Relaxed structures: CsLi2Sb

One point defect at a time was put into CsLi2Sb: Li vacancy; Sb vacancy. The perfect cell has 32 atoms. Its lattice was held, and the atoms relaxed.

CsLi2Sb (Pmmn), relaxed in r2SCAN (our DFT code):
{"group": "Pmmn", "origin": 2, "cell": {"a": 4.816, "b": 7.545, "c": 7.06}, "sites": [["Cs", "2a", 0.25, 0.25, 0.9003], ["Li", "4e", 0.25, 0.0646, 0.4221], ["Sb", "2b", 0.25, 0.75, 0.6353]]}

CsLi2Sb (Pmmn), relaxed in optPBE-vdW (VASP):
{"group": "Pmmn", "origin": 2, "cell": {"a": 4.827, "b": 7.546, "c": 7.06}, "sites": [["Cs", "2a", 0.25, 0.25, 0.9006], ["Li", "4e", 0.25, 0.0639, 0.4214], ["Sb", "2b", 0.25, 0.75, 0.6384]]}

CsLi2Sb (Pmmn), relaxed in r2SCAN+D3(BJ)-ATM (our DFT code):
{"group": "Pmmn", "origin": 2, "cell": {"a": 4.783, "b": 7.467, "c": 6.993}, "sites": [["Cs", "2a", 0.25, 0.25, 0.8996], ["Li", "4e", 0.25, 0.0636, 0.4203], ["Sb", "2b", 0.25, 0.75, 0.6381]]}

A neutral Li vacancy in CsLi2Sb (Pmmn), 32-atom cell, relaxed in r2SCAN (our DFT code):
31
Lattice="0 7.5447 -7.0597 0 -7.5447 -7.0597 -9.6327 0 -7.0597" pbc="T T T"
Sb -7.225 -0.105 -18.744
Li -9.615 -1.411 -18.267
Li -9.419 1.487 -18.078
Li -7.225 -2.379 -17.174
Sb -9.612 -3.772 -16.712
Cs -9.552 0.047 -14.86
Cs -4.897 0.047 -14.86
Cs -7.225 3.689 -13.541
Cs -7.225 -3.873 -13.335
Sb -7.225 -0.05 -11.52
Sb -2.372 0.034 -11.533
Li -4.81 1.406 -11.152
Li -4.834 6.133 -11.208
Li -4.801 -1.411 -11.112
Li -5.03 -6.058 -11.018
Li -7.225 -2.574 -10.065
Li -7.225 2.343 -10.055
Li -2.423 -5.161 -10.039
Li -2.337 -2.31 -10.014
Li -2.394 2.384 -10.039
Li -2.479 5.235 -10.014
Sb -4.837 3.772 -9.652
Sb -4.711 -3.699 -9.578
Sb -0.105 3.846 -9.578
Cs -4.806 -0.013 -7.776
Cs -2.35 -3.764 -6.327
Cs -2.466 3.781 -6.327
Sb -2.444 0.034 -4.473
Li -0.015 -1.411 -4.052
Li -0.006 1.406 -4.092
Cs -0.01 -0.013 -0.716

A neutral Li vacancy in CsLi2Sb (Pmmn), 32-atom cell, relaxed in PBEsol (our DFT code):
31
Lattice="0 7.4153 -6.9412 0 -7.4153 -6.9412 -9.5468 0 -6.9412" pbc="T T T"
Sb -7.16 -0.097 -18.468
Li -9.53 -1.404 -17.986
Li -9.349 1.465 -17.799
Li -7.16 -2.322 -16.857
Sb -9.526 -3.707 -16.383
Cs -9.464 0.05 -14.625
Cs -4.856 0.05 -14.625
Cs -7.16 3.632 -13.296
Cs -7.16 -3.806 -13.109
Sb -7.16 -0.052 -11.366
Sb -2.35 0.035 -11.386
Li -4.754 -1.401 -10.951
Li -4.768 1.395 -10.99
Li -4.79 6.012 -11.045
Li -4.971 -5.95 -10.858
Li -7.16 -2.528 -9.885
Li -7.16 2.292 -9.861
Li -2.398 -5.084 -9.841
Li -2.317 -2.255 -9.815
Li -2.376 2.331 -9.841
Li -2.457 5.161 -9.815
Sb -4.674 -3.638 -9.369
Sb -4.794 3.709 -9.441
Sb -0.1 3.777 -9.369
Cs -4.769 -0.013 -7.661
Cs -2.331 -3.7 -6.202
Cs -2.442 3.716 -6.202
Sb -2.423 0.035 -4.445
Li -0.019 -1.401 -4.01
Li -0.006 1.395 -4.049
Cs -0.004 -0.013 -0.72

A neutral Li vacancy in CsLi2Sb (Pmmn), 32-atom cell, relaxed in optPBE-vdW (VASP):
31
Lattice="0 7.5456 -7.0603 0 -7.5456 -7.0603 -9.653 0 -7.0603" pbc="T T T"
Sb -7.24 -0.093 -18.752
Li -9.636 -1.414 -18.267
Li -9.451 1.489 -18.089
Li -7.24 -2.372 -17.166
Sb -9.632 -3.773 -16.689
Cs -9.575 0.045 -14.856
Cs -4.905 0.045 -14.856
Cs -7.24 3.693 -13.536
Cs -7.24 -3.87 -13.343
Sb -2.38 0.033 -11.561
Sb -7.24 -0.052 -11.539
Li -4.821 1.41 -11.157
Li -4.844 6.131 -11.207
Li -4.811 -1.419 -11.121
Li -5.029 -6.057 -11.029
Li -7.24 -2.569 -10.065
Li -7.24 2.339 -10.052
Li -2.427 -5.168 -10.035
Li -2.345 -2.307 -10.012
Li -2.4 2.377 -10.035
Li -2.482 5.239 -10.012
Sb -4.726 -3.705 -9.561
Sb -4.847 3.773 -9.629
Sb -0.1 3.841 -9.561
Cs -4.817 -0.01 -7.776
Cs -2.358 -3.763 -6.33
Cs -2.468 3.783 -6.33
Sb -2.447 0.033 -4.501
Li -0.015 -1.419 -4.06
Li -0.006 1.41 -4.097
Cs -0.01 -0.01 -0.715

A neutral Li vacancy in CsLi2Sb (Pmmn), 32-atom cell, relaxed in r2SCAN+D3(BJ)-ATM (our DFT code):
31
Lattice="0 7.4669 -6.9927 0 -7.4669 -6.9927 -9.5664 0 -6.9927" pbc="T T T"
Sb -7.175 -0.09 -18.563
Li -9.55 -1.405 -18.104
Li -9.377 1.473 -17.918
Li -7.175 -2.347 -16.995
Sb -9.544 -3.733 -16.537
Cs -9.478 0.052 -14.725
Cs -4.872 0.052 -14.725
Cs -7.175 3.643 -13.407
Cs -7.175 -3.834 -13.204
Sb -7.175 -0.054 -11.421
Sb -2.357 0.035 -11.447
Li -4.779 1.397 -11.06
Li -4.8 6.062 -11.112
Li -4.765 -1.404 -11.017
Li -4.972 -5.994 -10.925
Li -7.175 -2.551 -9.965
Li -2.399 -5.115 -9.932
Li -2.322 -2.277 -9.907
Li -7.175 2.311 -9.947
Li -2.384 2.352 -9.932
Li -2.461 5.19 -9.907
Sb -4.679 -3.666 -9.469
Sb -4.805 3.734 -9.544
Sb -0.104 3.801 -9.469
Cs -4.778 -0.009 -7.706
Cs -2.328 -3.722 -6.263
Cs -2.456 3.745 -6.263
Sb -2.426 0.035 -4.454
Li -0.004 1.397 -4.067
Li -0.018 -1.404 -4.024
Cs -0.006 -0.009 -0.713

A neutral Sb vacancy in CsLi2Sb (Pmmn), 32-atom cell, spin-polarized, relaxed in r2SCAN (our DFT code):
{"group": "Fmm2", "cell": {"a": 15.089, "b": 19.265, "c": 14.119}, "sites": [["Cs", "8b", 0.25, 0.25, 0.1743], ["Cs", "8c", 0, 0.1251, 0.0706], ["Cs", "8c", 0, 0.1337, 0.5796], ["Cs", "8d", 0.2334, 0, 0.67], ["Li", "8d", 0.1488, 0, 0.4206], ["Li", "8d", 0.1605, 0, 0.9155], ["Li", "16e", 0.0934, 0.1246, 0.837], ["Li", "16e", 0.0946, 0.1268, 0.335], ["Li", "16e", 0.1583, 0.2493, 0.9133], ["Sb", "4a", 0, 0, 0.8153], ["Sb", "8c", 0, 0.249, 0.3104], ["Sb", "16e", 0.2478, 0.1248, 0.4395]]}

A neutral Sb vacancy in CsLi2Sb (Pmmn), 32-atom cell, spin-polarized, relaxed in PBEsol (our DFT code):
{"group": "Fmm2", "cell": {"a": 14.831, "b": 19.094, "c": 13.882}, "sites": [["Cs", "8b", 0.25, 0.25, 0.1762], ["Cs", "8c", 0, 0.1245, 0.0693], ["Cs", "8c", 0, 0.1322, 0.5773], ["Cs", "8d", 0.2371, 0, 0.6732], ["Li", "8d", 0.1508, 0, 0.4196], ["Li", "8d", 0.1578, 0, 0.9184], ["Li", "16e", 0.0949, 0.1246, 0.8334], ["Li", "16e", 0.0959, 0.1276, 0.3326], ["Li", "16e", 0.157, 0.249, 0.9167], ["Sb", "4a", 0, 0, 0.809], ["Sb", "8c", 0, 0.2495, 0.3072], ["Sb", "16e", 0.2478, 0.1245, 0.4434]]}

A neutral Sb vacancy in CsLi2Sb (Pmmn), 32-atom cell, spin-polarized, relaxed in optPBE-vdW (VASP):
{"group": "Fmm2", "cell": {"a": 15.091, "b": 19.306, "c": 14.121}, "sites": [["Cs", "8b", 0.25, 0.25, 0.1746], ["Cs", "8c", 0, 0.1247, 0.0725], ["Cs", "8c", 0, 0.1311, 0.5786], ["Cs", "8d", 0.2389, 0, 0.6722], ["Li", "8d", 0.1512, 0, 0.4166], ["Li", "8d", 0.1585, 0, 0.9168], ["Li", "16e", 0.0943, 0.1245, 0.8353], ["Li", "16e", 0.0949, 0.1274, 0.3346], ["Li", "16e", 0.1578, 0.249, 0.9149], ["Sb", "4a", 0, 0, 0.8109], ["Sb", "8c", 0, 0.2495, 0.3094], ["Sb", "16e", 0.2476, 0.1244, 0.4412]]}

A neutral Sb vacancy in CsLi2Sb (Pmmn), 32-atom cell, spin-polarized, relaxed in r2SCAN+D3(BJ)-ATM (our DFT code):
{"group": "Fmm2", "cell": {"a": 14.934, "b": 19.133, "c": 13.985}, "sites": [["Cs", "8b", 0.25, 0.25, 0.1746], ["Cs", "8c", 0, 0.1251, 0.0706], ["Cs", "8c", 0, 0.1337, 0.5792], ["Cs", "8d", 0.2345, 0, 0.6706], ["Li", "8d", 0.1468, 0, 0.4217], ["Li", "8d", 0.1605, 0, 0.9159], ["Li", "16e", 0.0938, 0.1247, 0.836], ["Li", "16e", 0.0946, 0.126, 0.3339], ["Li", "16e", 0.1578, 0.2495, 0.9141], ["Sb", "4a", 0, 0, 0.8137], ["Sb", "8c", 0, 0.2487, 0.3089], ["Sb", "16e", 0.2476, 0.1247, 0.4409]]}
